Relaxed surfaces of PbCe2ThGe4O16 (P1)

Miller indices refer to the conventional cell with roughly a = 7.1 Å, b = 6.7 Å, c = 7.1 Å, alpha = 90.0°, beta = 90.0°, gamma = 57.9°. A slab's termination, or an adsorbate's site, needn't be the most stable one. Unless it was free, the lattice is the bulk crystal's, which may come from another functional.

A (010) slab (4 Ce, 8 Ge, 32 O, 2 Pb and 2 Th atoms), relaxed in r2SCAN with the first 16 atoms held:
48
Lattice="7.1505 0 0 -0.0007 7.1536 0 0 0 26.012" pbc="T T F"
O 3.415 1.593 6.592
O 0.183 1.998 6.599
O 6.954 5.14 6.608
O 3.73 5.594 6.583
Ge 3.572 0.013 7.351
Ge 0.006 3.568 7.467
Ce 3.6 3.586 7.486
Pb 7.133 0.007 7.591
O 5.081 0.298 8.302
O 2.054 6.894 8.293
O 5.649 3.27 8.366
O 1.52 3.85 8.355
O 3.874 5.032 9.398
O 6.82 5.738 9.426
O 0.312 1.418 9.466
O 3.302 2.14 9.471
Ge 1.807 1.79 10.347
Ce 5.373 1.798 10.319
Th 1.778 5.377 10.318
Ge 5.335 5.39 10.317
O 5.693 3.897 11.209
O 4.968 6.886 11.192
O 2.155 0.325 11.263
O 1.448 3.258 11.257
O 6.782 1.504 12.25
O 3.932 2.086 12.33
O 3.259 5.097 12.287
O 0.311 5.679 12.273
Pb 3.555 0.032 13.141
Ge 7.133 0.022 13.152
Ge 3.578 3.602 13.204
Ce 7.134 3.572 13.164
O 1.517 0.401 13.996
O 2.059 3.281 14.046
O 5.588 6.86 14.008
O 5.078 3.943 14.078
O 3.278 5.743 15.016
O 6.889 2.096 15.127
O 0.256 5.173 15.087
O 3.855 1.571 15.195
Ce 1.821 1.885 15.967
Th 5.319 5.392 16.021
Ge 1.78 5.485 15.953
Ge 5.39 1.812 16.088
O 2.05 3.961 16.793
O 1.633 7.012 16.814
O 5.575 0.289 16.919
O 5.256 3.326 16.946

A (010) slab with H added as an adsorbate (4 Ce, 8 Ge, 1 H, 32 O, 2 Pb and 2 Th atoms, net moment 1 μB), relaxed in r2SCAN with the first 16 atoms held:
49
Lattice="7.1505 0 0 -0.0007 7.1536 0 0 0 26.012" pbc="T T F"
O 3.415 1.593 6.592
O 0.183 1.998 6.599
O 6.954 5.14 6.608
O 3.73 5.594 6.583
Ge 3.572 0.013 7.351
Ge 0.006 3.568 7.467
Ce 3.6 3.586 7.486
Pb 7.133 0.007 7.591
O 5.081 0.298 8.302
O 2.054 6.894 8.293
O 5.649 3.27 8.366
O 1.52 3.85 8.355
O 3.874 5.032 9.398
O 6.82 5.738 9.426
O 0.312 1.418 9.466
O 3.302 2.14 9.471
Ge 1.805 1.787 10.341
Ce 5.379 1.805 10.318
Th 1.77 5.364 10.329
Ge 5.341 5.38 10.306
O 2.118 0.318 11.248
O 5.731 3.909 11.219
O 5.014 6.88 11.179
O 1.431 3.236 11.279
O 6.801 1.485 12.329
O 3.986 2.138 12.277
O 3.23 5.04 12.278
O 0.332 5.656 12.341
Pb 3.603 0.021 13.079
Ge 3.598 3.588 13.193
Ce 7.132 3.551 13.195
Ge 7.147 7.151 13.218
O 2.139 3.204 14.125
O 5.046 3.965 14.136
O 1.467 0.329 14.162
O 5.681 6.829 14.155
O 6.919 2.15 15.174
O 0.268 5.018 15.172
O 3.194 5.668 15.512
O 3.95 1.5 15.596
Ce 1.859 1.739 15.907
Th 5.328 5.44 16.048
Ge 1.689 5.157 16.188
Ge 5.54 1.876 16.297
O 1.86 3.623 17.001
O 5.971 0.354 17.081
O 5.398 3.427 17.08
O 1.371 6.64 17.198
H 0.42 6.873 17.356

A (010) slab with H added as an adsorbate (4 Ce, 8 Ge, 1 H, 32 O, 2 Pb and 2 Th atoms, net moment 1 μB), relaxed in r2SCAN with the first 16 atoms held:
49
Lattice="7.1505 0 0 -0.0007 7.1536 0 0 0 26.012" pbc="T T F"
O 5.549 0.286 6.598
O 5.193 3.315 6.583
O 2 3.935 6.705
O 1.6 6.992 6.687
Ge 5.363 1.803 7.438
Ce 1.797 1.867 7.535
Th 5.32 5.385 7.501
Ge 1.766 5.466 7.547
O 3.836 1.543 8.347
O 6.874 2.106 8.372
O 0.255 5.151 8.435
O 3.268 5.729 8.468
O 5.068 3.937 9.441
O 1.483 0.387 9.489
O 2.053 3.265 9.456
O 5.607 6.866 9.502
Pb 3.55 0.057 10.344
Ge 3.563 3.603 10.318
Ce 7.13 3.565 10.345
Ge 7.13 0.026 10.367
O 3.927 2.087 11.192
O 3.256 5.121 11.213
O 6.786 1.51 11.26
O 0.285 5.691 11.266
O 2.156 0.356 12.234
O 1.484 3.301 12.228
O 5.69 3.859 12.303
O 4.961 6.879 12.313
Ge 1.817 1.829 13.145
Ge 5.345 5.371 13.142
Ce 5.418 1.748 13.23
Th 1.739 5.426 13.192
O 0.308 1.51 13.998
O 3.295 2.196 14.065
O 3.906 5.017 14.115
O 6.77 5.711 14.106
O 2.024 6.876 15.102
O 1.55 3.906 15.217
O 4.974 0.4 15.27
O 5.692 3.189 15.273
Ce 3.654 3.662 15.916
Pb 7.034 6.954 16.14
Ge 3.475 7.1 16.056
Ge 0.083 3.462 16.152
O 3.695 5.579 16.907
O 3.099 1.438 17.027
O 0.482 1.982 17.011
H 2.105 1.562 17.134
O 6.911 4.88 17.136

A (010) slab with H added as an adsorbate (4 Ce, 8 Ge, 1 H, 32 O, 2 Pb and 2 Th atoms, net moment 1 μB), relaxed in r2SCAN with the first 16 atoms held:
49
Lattice="7.1505 0 0 -0.0007 7.1536 0 0 0 26.012" pbc="T T F"
O 3.415 1.593 6.592
O 0.183 1.998 6.599
O 6.954 5.14 6.608
O 3.73 5.594 6.583
Ge 3.572 0.013 7.351
Ge 0.006 3.568 7.467
Ce 3.6 3.586 7.486
Pb 7.133 0.007 7.591
O 5.081 0.298 8.302
O 2.054 6.894 8.293
O 5.649 3.27 8.366
O 1.52 3.85 8.355
O 3.874 5.032 9.398
O 6.82 5.738 9.426
O 0.312 1.418 9.466
O 3.302 2.14 9.471
Ge 1.805 1.788 10.337
Ce 5.379 1.809 10.326
Th 1.771 5.361 10.326
Ge 5.342 5.38 10.309
O 2.113 0.318 11.245
O 5.727 3.909 11.224
O 5.005 6.879 11.18
O 1.43 3.237 11.275
O 6.799 1.492 12.335
O 3.987 2.138 12.279
O 3.219 5.032 12.302
O 0.323 5.659 12.321
Pb 3.574 0.028 13.071
Ce 0.006 3.555 13.204
Ge 3.582 3.575 13.215
Ge 0.011 7.152 13.205
O 1.475 0.331 14.146
O 2.127 3.143 14.123
O 5.035 3.931 14.168
O 5.695 6.843 14.154
O 0.251 4.959 15.103
O 6.878 2.097 15.245
O 3.196 5.612 15.525
O 3.943 1.439 15.67
Ce 1.813 1.699 15.982
Th 5.33 5.487 15.989
Ge 1.628 5.238 16.21
Ge 5.466 2.014 16.298
O 1.77 3.653 16.978
O 1.148 6.752 16.997
O 5.329 3.538 17.098
O 5.816 0.537 17.317
H 6.777 0.316 17.427

A (010) slab with H added as an adsorbate (4 Ce, 8 Ge, 1 H, 32 O, 2 Pb and 2 Th atoms, net moment 1 μB), relaxed in r2SCAN with the first 16 atoms held:
49
Lattice="7.1505 0 0 -0.0007 7.1536 0 0 0 26.012" pbc="T T F"
O 5.549 0.286 6.598
O 5.193 3.315 6.583
O 2 3.935 6.705
O 1.6 6.992 6.687
Ge 5.363 1.803 7.438
Ce 1.797 1.867 7.535
Th 5.32 5.385 7.501
Ge 1.766 5.466 7.547
O 3.836 1.543 8.347
O 6.874 2.106 8.372
O 0.255 5.151 8.435
O 3.268 5.729 8.468
O 5.068 3.937 9.441
O 1.483 0.387 9.489
O 2.053 3.265 9.456
O 5.607 6.866 9.502
Pb 3.549 0.059 10.337
Ge 3.564 3.603 10.311
Ge 7.129 0.028 10.374
Ce 7.131 3.567 10.351
O 3.923 2.087 11.185
O 3.255 5.118 11.209
O 6.779 1.513 11.262
O 0.291 5.691 11.268
O 2.144 0.361 12.234
O 1.462 3.298 12.242
O 5.68 3.865 12.292
O 4.959 6.879 12.31
Ge 5.33 5.372 13.141
Ge 1.799 1.825 13.161
Ce 5.37 1.773 13.221
Th 1.777 5.422 13.183
O 0.285 1.504 14.016
O 3.287 2.212 14.048
O 3.905 4.994 14.115
O 6.777 5.666 14.101
O 2.027 6.921 15.093
O 4.967 0.367 15.188
O 1.533 3.941 15.221
O 5.686 3.178 15.308
Ce 3.641 3.686 16.01
Pb 7.015 6.981 15.992
Ge 3.458 0.089 16.098
Ge 0.041 3.631 16.105
O 3.154 1.642 16.904
O 3.651 5.682 16.909
O 0.403 2.18 17.108
O 6.835 5.027 17.088
H 1.374 2.008 17.167

A (010) slab with H added as an adsorbate (4 Ce, 8 Ge, 1 H, 32 O, 2 Pb and 2 Th atoms, net moment 1 μB), relaxed in r2SCAN with the first 16 atoms held:
49
Lattice="7.1505 0 0 -0.0007 7.1536 0 0 0 26.012" pbc="T T F"
O 5.549 0.286 6.598
O 5.193 3.315 6.583
O 2 3.935 6.705
O 1.6 6.992 6.687
Ge 5.363 1.803 7.438
Ce 1.797 1.867 7.535
Th 5.32 5.385 7.501
Ge 1.766 5.466 7.547
O 3.836 1.543 8.347
O 6.874 2.106 8.372
O 0.255 5.151 8.435
O 3.268 5.729 8.468
O 5.068 3.937 9.441
O 1.483 0.387 9.489
O 2.053 3.265 9.456
O 5.607 6.866 9.502
Pb 3.548 0.037 10.339
Ge 3.563 3.608 10.311
Ge 7.13 0.023 10.374
Ce 7.132 3.588 10.352
O 3.911 2.087 11.188
O 3.239 5.118 11.204
O 6.795 1.507 11.276
O 0.309 5.686 11.257
O 2.159 0.349 12.239
O 1.46 3.308 12.242
O 5.679 3.872 12.29
O 4.974 6.862 12.297
Ge 1.82 1.829 13.118
Ce 5.367 1.766 13.174
Th 1.777 5.421 13.224
Ge 5.348 5.373 13.192
O 0.347 1.507 14.043
O 3.269 2.214 14.056
O 3.889 4.988 14.108
O 6.822 5.675 14.093
O 5.098 0.34 15.056
O 5.643 3.228 15.209
O 2.173 6.872 15.197
O 1.488 3.988 15.308
Pb 0.087 0.226 15.968
Ce 3.57 3.518 15.997
Ge 7.126 3.556 16.103
Ge 3.691 7.136 16.089
O 3.514 1.544 16.906
O 4.023 5.593 16.894
O 0.305 2.154 17.088
O 6.768 5.003 17.109
H 5.8 5.189 17.168
